Relaxed surfaces of Y3TaN4 (Cmmm)

Miller indices refer to the conventional cell with roughly a = 6.8 Å, b = 9.5 Å, c = 3.4 Å. A slab's termination, or an adsorbate's site, needn't be the most stable one. Unless it was free, the lattice is the bulk crystal's, which may come from another functional.

A (201) slab with O added as an adsorbate (16 N, 1 O, 4 Ta and 12 Y atoms), relaxed in RPBE with the first 16 atoms held:
33
Lattice="6.7461 0 0 0.0222 6.7461 0 0 0 22.6793" pbc="T T F"
Y 5.043 1.677 6.498
N 6.599 3.493 6.514
Y 1.693 5.037 6.498
N 3.515 6.587 6.514
N 6.609 6.587 6.543
Y 1.701 1.696 6.593
N 3.456 3.445 6.648
Ta 5.06 5.044 6.794
N 4.968 1.769 8.829
N 1.786 4.962 8.829
N 5.013 4.996 8.77
Y 0.03 0.029 8.94
Y 3.356 0.015 8.929
N 1.765 1.759 8.92
Ta 3.334 3.324 8.948
Y 0.026 3.356 8.929
N 0.1 0.1 11.307
Ta 1.732 1.726 11.269
Y 5.104 1.671 11.314
N 3.311 3.3 11.28
Y 1.688 5.099 11.314
Y 5.078 5.061 11.276
N 3.291 0.11 11.363
N 0.121 3.29 11.363
N 1.654 1.648 13.446
Y 3.385 3.374 13.615
N 5.122 1.612 13.666
N 1.628 5.117 13.666
N 5.199 5.182 13.663
Y 3.334 0.03 13.751
Y 0.041 3.334 13.751
Ta 6.718 6.696 13.895
O 0.124 0.124 15.645

A (201) slab with O added as an adsorbate (16 N, 1 O, 4 Ta and 12 Y atoms), relaxed in RPBE with the first 16 atoms held:
33
Lattice="6.7461 0 0 0.0222 6.7461 0 0 0 22.6793" pbc="T T F"
Y 5.043 1.677 6.498
N 6.599 3.493 6.514
Y 1.693 5.037 6.498
N 3.515 6.587 6.514
N 6.609 6.587 6.543
Y 1.701 1.696 6.593
N 3.456 3.445 6.648
Ta 5.06 5.044 6.794
N 4.968 1.769 8.829
N 1.786 4.962 8.829
N 5.013 4.996 8.77
Y 0.03 0.029 8.94
Y 3.356 0.015 8.929
N 1.765 1.759 8.92
Ta 3.334 3.324 8.948
Y 0.026 3.356 8.929
N 3.322 3.304 11.228
Y 5.041 5.06 11.249
Y 5.083 1.675 11.286
Ta 1.802 1.761 11.292
Y 1.687 5.098 11.313
N 3.253 0.138 11.359
N 0.111 3.303 11.359
N 0.038 0.064 11.485
N 1.786 1.819 13.337
Y 3.456 3.387 13.588
N 1.798 4.909 13.573
Ta 6.49 0 13.706
N 5.15 1.538 13.726
Y 0.131 3.352 13.726
N 5.185 5.211 13.727
Y 3.072 0.017 13.915
O 0.776 0.132 15.23

A (201) slab with O added as an adsorbate (16 N, 1 O, 4 Ta and 12 Y atoms), relaxed in RPBE with the first 16 atoms held:
33
Lattice="6.7461 0 0 0.0222 6.7461 0 0 0 22.6793" pbc="T T F"
Y 5.043 1.677 6.498
N 6.599 3.493 6.514
Y 1.693 5.037 6.498
N 3.515 6.587 6.514
N 6.609 6.587 6.543
Y 1.701 1.696 6.593
N 3.456 3.445 6.648
Ta 5.06 5.044 6.794
N 4.968 1.769 8.829
N 1.786 4.962 8.829
N 5.013 4.996 8.77
Y 0.03 0.029 8.94
Y 3.356 0.015 8.929
N 1.765 1.759 8.92
Ta 3.334 3.324 8.948
Y 0.026 3.356 8.929
Y 5.056 1.726 11.317
Ta 1.752 1.813 11.309
N 0.15 3.265 11.316
N 3.281 3.281 11.308
Y 1.71 5.038 11.293
Y 5.03 4.98 11.279
N 6.73 0.011 11.395
N 3.305 0.106 11.351
N 1.606 1.56 13.325
Ta 6.721 6.708 13.375
N 1.521 5.373 13.581
Y 3.346 0.051 13.715
N 5.252 1.566 13.747
N 5.249 5.238 13.683
Y 3.4 3.376 14.001
Y 0.248 3.356 14.102
O 1.959 3.296 15.431

A (201) slab (16 N, 4 Ta and 12 Y atoms), relaxed in RPBE with the first 16 atoms held:
32
Lattice="6.7461 0 0 0.0222 6.7461 0 0 0 22.6793" pbc="T T F"
Y 5.043 1.677 6.498
N 6.599 3.493 6.514
Y 1.693 5.037 6.498
N 3.515 6.587 6.514
N 6.609 6.587 6.543
Y 1.701 1.696 6.593
N 3.456 3.445 6.648
Ta 5.06 5.044 6.794
N 4.968 1.769 8.829
N 1.786 4.962 8.829
N 5.013 4.996 8.77
Y 0.03 0.029 8.94
Y 3.356 0.015 8.929
N 1.765 1.759 8.92
Ta 3.334 3.324 8.948
Y 0.026 3.356 8.929
Ta 1.757 1.751 11.237
Y 5.06 5.044 11.243
Y 5.063 1.718 11.253
N 3.326 3.315 11.262
Y 1.734 5.057 11.253
N 0.075 0.075 11.408
N 3.303 0.111 11.352
N 0.122 3.303 11.352
Ta 0.02 0.02 13.384
N 1.642 1.637 13.521
Y 3.393 3.381 13.586
N 5.254 5.237 13.638
Y 3.393 0.037 13.682
N 5.237 1.577 13.667
Y 0.049 3.393 13.682
N 1.595 5.232 13.667
